Relaxed structures: Fm-3m ZrO2(111) on Pn-3m SiC2N4(111)

7 cells of ZrO2(111) on 1 of SiC2N4(111), with [12-3] along [10-1]; the film is strained by −1.2% and −1.2% in the plane and +1.5% along its normal. The learned potential PET-MAD placed the film on the substrate, for up to three pairs of terminations. DFT then relaxed up to 6 Å on each side of the interface, with the rest of the substrate held and the rest of the film rigid, and the same atoms of each slab alone.

The interface (20 C, 40 N, 98 O, 10 Si and 49 Zr atoms), relaxed in r2SCAN+rVV10:
217
Lattice="9.3895 0 0 -4.6948 8.1316 0 0 0 51.84" pbc="T T F"
N 8.793 0.703 6.661
C 9.077 0.356 7.756
N -1.151 3.871 7.896
N 6.001 3.001 7.977
C 7.084 3.463 7.96
N 1.425 5.08 8.111
Si -0.212 5.194 8.132
N -0.926 6.671 8.133
N 3.278 3.529 8.179
C 2.34 4.25 8.158
C -0.659 7.87 8.234
N 4.189 0.91 8.289
Si 4.546 2.525 8.729
N -4.589 8.114 8.895
N 4.724 2.707 10.346
Si 0.005 -0.001 10.529
N -0.004 1.574 11.166
N -3.327 7.349 11.171
N 3.327 7.348 11.161
C 0 2.711 11.543
C 4.695 2.711 11.543
C -2.347 6.776 11.543
C 2.347 6.776 11.543
N 0 3.844 11.944
N -1.366 6.21 11.944
N 1.366 6.21 11.944
Si 0 5.421 12.501
N 4.695 2.711 12.745
N 0 5.421 14.174
Si 4.695 2.711 14.418
N 3.329 1.922 14.976
N 6.061 1.922 14.976
N 4.695 4.288 14.976
C 2.347 1.355 15.376
C 7.042 1.355 15.376
C 0 5.421 15.376
C 4.695 5.421 15.376
N 1.366 0.789 15.777
N 8.024 0.789 15.777
N 4.695 6.554 15.777
Si 0 0 16.335
N 0 5.421 16.578
N 0 0 18.008
Si 0 5.421 18.251
N -1.366 4.632 18.809
N 1.366 4.632 18.809
N 0 6.998 18.809
C 0 0 19.21
C 4.695 0 19.21
C -2.347 4.066 19.21
C 2.347 4.066 19.21
N 4.677 1.146 19.548
N 3.317 3.51 19.647
N 6.042 3.507 19.553
Si 4.701 2.705 20.149
N -0.006 0.018 20.413
N 4.835 2.619 21.806
Si 9.071 0.138 22.056
N 2.848 7.657 22.434
N -0.235 1.748 22.567
C 1.988 6.904 22.81
C -0.439 2.891 22.883
C 4.5 2.852 22.946
N -3.858 7.361 22.904
C -2.719 6.995 23.067
N -0.665 4.032 23.207
N 1.133 6.14 23.186
N -1.584 6.652 23.285
Si -0.353 5.595 23.767
N 4.201 3.062 24.087
O -0.333 5.596 25.401
O 5.046 0.892 25.708
O 2.053 3.396 25.746
O 5.751 4.723 25.727
O 2.987 6.867 25.849
O -1.11 2.189 25.854
O -3.101 8.09 25.87
Zr 4.281 3.018 26.12
Zr 6.947 0.642 26.59
Zr 0.902 1.874 26.601
Zr -1.859 4.084 26.649
Zr 1.71 5.261 26.638
Zr 4.991 6.492 26.576
Zr -1.09 7.813 26.647
O 6.127 2.653 27.248
O 3.665 4.776 27.241
O 3.073 1.586 27.258
O -2.211 6.098 27.333
O 0.831 7.115 27.342
O 8.972 0.288 27.407
O 0.175 3.913 27.377
O 6.886 0.706 28.695
O 1.001 1.882 28.705
O 4.985 6.402 28.681
O -1.842 4.091 28.785
O 1.713 5.298 28.776
O -1.105 7.764 28.787
O 4.286 3.005 29.031
Zr 8.985 0.292 29.517
Zr 6.242 2.614 29.549
Zr 0.261 3.773 29.519
Zr 3.648 4.897 29.544
Zr -2.416 6.103 29.507
Zr 0.937 7.26 29.511
Zr 2.971 1.503 29.556
O -0.405 5.712 30.203
O 4.986 1.006 30.33
O -1.045 2.19 30.254
O 2.207 3.402 30.326
O 5.665 4.611 30.329
O 2.966 6.921 30.254
O -3.142 8.022 30.261
O 8.983 0.293 31.757
O 2.947 1.454 31.757
O 6.3 2.616 31.757
O 0.264 3.778 31.757
O 3.617 4.939 31.757
O -2.419 6.101 31.757
O 0.935 7.263 31.757
Zr 4.959 1.067 32.51
Zr -1.077 2.229 32.51
Zr 2.276 3.39 32.51
Zr 5.629 4.552 32.51
Zr -0.407 5.714 32.51
Zr 2.947 6.875 32.51
Zr -3.09 8.037 32.51
O 6.971 0.68 33.263
O 0.934 1.841 33.263
O 4.288 3.003 33.263
O -1.748 4.165 33.263
O 1.605 5.326 33.263
O 4.959 6.488 33.263
O -1.078 7.65 33.263
O 4.959 1.067 34.734
O -1.077 2.229 34.734
O 2.276 3.39 34.734
O 5.629 4.552 34.734
O -0.407 5.714 34.734
O 2.947 6.875 34.734
O -3.09 8.037 34.734
Zr 6.971 0.68 35.487
Zr 0.935 1.841 35.487
Zr 4.288 3.003 35.487
Zr -1.748 4.165 35.487
Zr 1.605 5.326 35.487
Zr 4.959 6.488 35.487
Zr -1.077 7.65 35.487
O 8.983 0.292 36.24
O 2.947 1.454 36.24
O 6.3 2.616 36.24
O 0.264 3.777 36.24
O 3.617 4.939 36.24
O -2.419 6.101 36.24
O 0.934 7.262 36.24
O 6.971 0.68 37.711
O 0.935 1.841 37.711
O 4.288 3.003 37.711
O -1.748 4.165 37.711
O 1.605 5.327 37.711
O 4.959 6.488 37.711
O -1.078 7.65 37.711
Zr 8.983 0.293 38.464
Zr 2.947 1.454 38.464
Zr 6.3 2.616 38.464
Zr 0.264 3.777 38.464
Zr 3.617 4.939 38.464
Zr -2.419 6.101 38.464
Zr 0.935 7.263 38.464
O 4.959 1.067 39.217
O -1.077 2.229 39.217
O 2.276 3.39 39.217
O 5.629 4.552 39.217
O -0.407 5.714 39.217
O 2.947 6.875 39.217
O -3.09 8.037 39.217
O 8.984 0.291 40.685
O 2.948 1.452 40.685
O 6.301 2.614 40.685
O 0.265 3.776 40.685
O 3.619 4.938 40.685
O -2.417 6.099 40.685
O 0.936 7.261 40.685
Zr 4.955 1.065 41.434
Zr -1.081 2.227 41.434
Zr 2.273 3.388 41.434
Zr 5.626 4.55 41.434
Zr -0.41 5.712 41.434
Zr 2.943 6.873 41.434
Zr -3.093 8.035 41.434
O 6.972 0.678 42.196
O 0.936 1.84 42.196
O 4.29 3.001 42.196
O -1.747 4.163 42.196
O 1.607 5.324 42.196
O 4.96 6.486 42.196
O -1.076 7.648 42.196
O 4.961 1.065 43.61
O -1.075 2.227 43.61
O 2.279 3.388 43.61
O 5.632 4.55 43.61
O -0.404 5.712 43.61
O 2.949 6.873 43.61
O -3.087 8.035 43.61
Zr 6.97 0.673 44.369
Zr 0.934 1.835 44.369
Zr 4.287 2.996 44.369
Zr -1.749 4.158 44.369
Zr 1.605 5.32 44.369
Zr 4.958 6.481 44.369
Zr -1.078 7.643 44.369
O 8.986 0.293 45.189
O 2.95 1.454 45.189
O 6.303 2.616 45.189
O 0.267 3.778 45.189
O 3.621 4.939 45.189
O -2.416 6.101 45.189
O 0.938 7.263 45.189

The slab of Pn-3m SiC2N4(111) alone (20 C, 40 N and 10 Si atoms), relaxed in r2SCAN+rVV10:
70
Lattice="9.3895 0 0 -4.6948 8.1316 0 0 0 30.24" pbc="T T F"
N 8.793 0.703 6.914
C 9.077 0.356 8.009
N -1.151 3.871 8.15
N 6.001 3.001 8.231
C 7.084 3.463 8.214
N 3.278 3.529 8.432
C 2.34 4.25 8.412
N 1.425 5.08 8.365
Si -0.212 5.194 8.386
N -0.926 6.671 8.387
N 4.189 0.91 8.543
C -0.659 7.87 8.487
Si 4.546 2.525 8.982
N -4.589 8.114 9.148
N 4.724 2.707 10.599
Si 0.005 -0.001 10.782
N -0.004 1.574 11.419
N -3.327 7.349 11.424
N 3.327 7.348 11.414
C 0 2.711 11.796
C 4.695 2.711 11.796
C -2.347 6.776 11.796
C 2.347 6.776 11.796
N 0 3.844 12.197
N -1.366 6.21 12.197
N 1.366 6.21 12.197
Si 0 5.421 12.755
N 4.695 2.711 12.998
N 0 5.421 14.428
Si 4.695 2.711 14.671
N 3.329 1.922 15.229
N 6.061 1.922 15.229
N 4.695 4.288 15.229
C 2.347 1.355 15.63
C 7.042 1.355 15.63
C 0 5.421 15.63
C 4.695 5.421 15.63
N 1.366 0.789 16.03
N 8.024 0.789 16.03
N 4.695 6.554 16.03
Si 0 0 16.588
N 0 5.421 16.832
N 0 0 18.261
Si 0 5.421 18.505
N -1.366 4.632 19.062
N 1.366 4.632 19.062
N 0 6.998 19.062
C 0 0 19.463
C 4.695 0 19.463
C -2.347 4.066 19.463
C 2.347 4.066 19.463
N 6.051 3.444 19.716
N 3.324 3.46 19.804
N 4.679 1.097 19.954
Si 4.708 2.723 20.478
N 4.711 8.078 20.668
N 4.809 2.885 22.13
Si 9.172 0.27 22.27
N -0.619 1.908 22.485
C -0.712 3.088 22.478
C 5.089 4.077 22.537
N -0.876 4.298 22.495
Si -0.342 5.811 22.683
N 1.267 6.056 22.749
C 2.215 6.829 22.804
N 5.359 5.165 22.917
N -1.336 7.064 22.936
N 3.162 7.536 22.9
C -2.461 7.535 23.012
N 1.219 0.019 23.136

The strained slab of Fm-3m ZrO2(111) alone (98 O and 49 Zr atoms), relaxed in r2SCAN+rVV10:
147
Lattice="9.3895 0 0 -4.6948 8.1316 0 0 0 33.6" pbc="T T F"
O 4.962 1.069 7.099
O -1.074 2.23 7.099
O 2.279 3.392 7.099
O 5.633 4.555 7.099
O -0.403 5.716 7.099
O 2.95 6.877 7.099
O -3.086 8.039 7.099
Zr 6.972 0.681 7.911
Zr 0.936 1.843 7.911
Zr 4.289 3.004 7.911
Zr -1.747 4.166 7.911
Zr 1.607 5.327 7.911
Zr 4.96 6.489 7.91
Zr -1.075 7.651 7.911
O 8.986 0.295 8.666
O 2.95 1.456 8.665
O 6.303 2.618 8.666
O 0.267 3.779 8.666
O 3.62 4.941 8.666
O -2.416 6.103 8.666
O 0.938 7.264 8.666
O 6.973 0.682 10.08
O 0.937 1.843 10.08
O 4.291 3.005 10.08
O -1.746 4.166 10.08
O 1.608 5.328 10.08
O 4.961 6.49 10.08
O -1.075 7.652 10.08
Zr 8.985 0.294 10.84
Zr 2.949 1.456 10.84
Zr 6.303 2.618 10.84
Zr 0.266 3.779 10.839
Zr 3.62 4.941 10.84
Zr -2.417 6.103 10.84
Zr 0.937 7.265 10.84
O 4.961 1.069 11.594
O -1.075 2.231 11.594
O 2.279 3.392 11.594
O 5.632 4.554 11.594
O -0.404 5.716 11.594
O 2.949 6.877 11.594
O -3.087 8.039 11.594
O 8.985 0.295 13.069
O 2.949 1.456 13.069
O 6.303 2.618 13.069
O 0.267 3.78 13.069
O 3.62 4.941 13.069
O -2.416 6.103 13.069
O 0.937 7.265 13.069
Zr 4.961 1.069 13.823
Zr -1.075 2.231 13.823
Zr 2.279 3.392 13.823
Zr 5.632 4.554 13.823
Zr -0.404 5.716 13.823
Zr 2.949 6.878 13.823
Zr -3.087 8.039 13.823
O 6.973 0.682 14.576
O 0.937 1.844 14.576
O 4.291 3.005 14.576
O -1.746 4.167 14.576
O 1.608 5.329 14.576
O 4.961 6.49 14.576
O -1.075 7.652 14.576
O 4.961 1.069 16.046
O -1.075 2.231 16.046
O 2.279 3.393 16.046
O 5.632 4.554 16.046
O -0.404 5.716 16.046
O 2.949 6.878 16.046
O -3.087 8.039 16.046
Zr 6.973 0.682 16.8
Zr 0.937 1.844 16.8
Zr 4.291 3.005 16.8
Zr -1.745 4.167 16.8
Zr 1.608 5.329 16.8
Zr 4.961 6.49 16.8
Zr -1.075 7.652 16.8
O 8.985 0.295 17.552
O 2.949 1.456 17.552
O 6.303 2.618 17.552
O 0.266 3.78 17.552
O 3.62 4.941 17.552
O -2.416 6.103 17.552
O 0.937 7.265 17.552
O 6.973 0.682 19.023
O 0.937 1.844 19.023
O 4.291 3.005 19.023
O -1.745 4.167 19.023
O 1.608 5.329 19.023
O 4.961 6.49 19.023
O -1.075 7.652 19.023
Zr 8.985 0.295 19.777
Zr 2.949 1.456 19.777
Zr 6.303 2.618 19.777
Zr 0.267 3.78 19.777
Zr 3.62 4.941 19.777
Zr -2.416 6.103 19.777
Zr 0.937 7.265 19.777
O 4.961 1.069 20.529
O -1.075 2.231 20.529
O 2.279 3.392 20.529
O 5.632 4.554 20.529
O -0.404 5.716 20.529
O 2.949 6.877 20.529
O -3.087 8.039 20.529
O 8.987 0.293 21.997
O 2.951 1.455 21.997
O 6.304 2.616 21.997
O 0.268 3.778 21.997
O 3.621 4.94 21.997
O -2.415 6.101 21.997
O 0.939 7.263 21.997
Zr 4.958 1.067 22.747
Zr -1.078 2.229 22.747
Zr 2.275 3.39 22.747
Zr 5.629 4.552 22.747
Zr -0.407 5.714 22.747
Zr 2.946 6.875 22.747
Zr -3.09 8.037 22.747
O 6.975 0.68 23.508
O 0.939 1.842 23.508
O 4.292 3.003 23.508
O -1.744 4.165 23.508
O 1.609 5.327 23.508
O 4.963 6.488 23.508
O -1.073 7.65 23.508
O 4.964 1.067 24.923
O -1.072 2.229 24.923
O 2.281 3.39 24.923
O 5.635 4.552 24.923
O -0.402 5.714 24.923
O 2.952 6.875 24.923
O -3.084 8.037 24.923
Zr 6.973 0.675 25.682
Zr 0.936 1.837 25.682
Zr 4.29 2.999 25.682
Zr -1.746 4.16 25.682
Zr 1.607 5.322 25.682
Zr 4.961 6.484 25.682
Zr -1.076 7.645 25.682
O 8.989 0.295 26.502
O 2.953 1.457 26.502
O 6.306 2.618 26.502
O 0.27 3.78 26.502
O 3.623 4.941 26.502
O -2.413 6.103 26.502
O 0.941 7.265 26.502
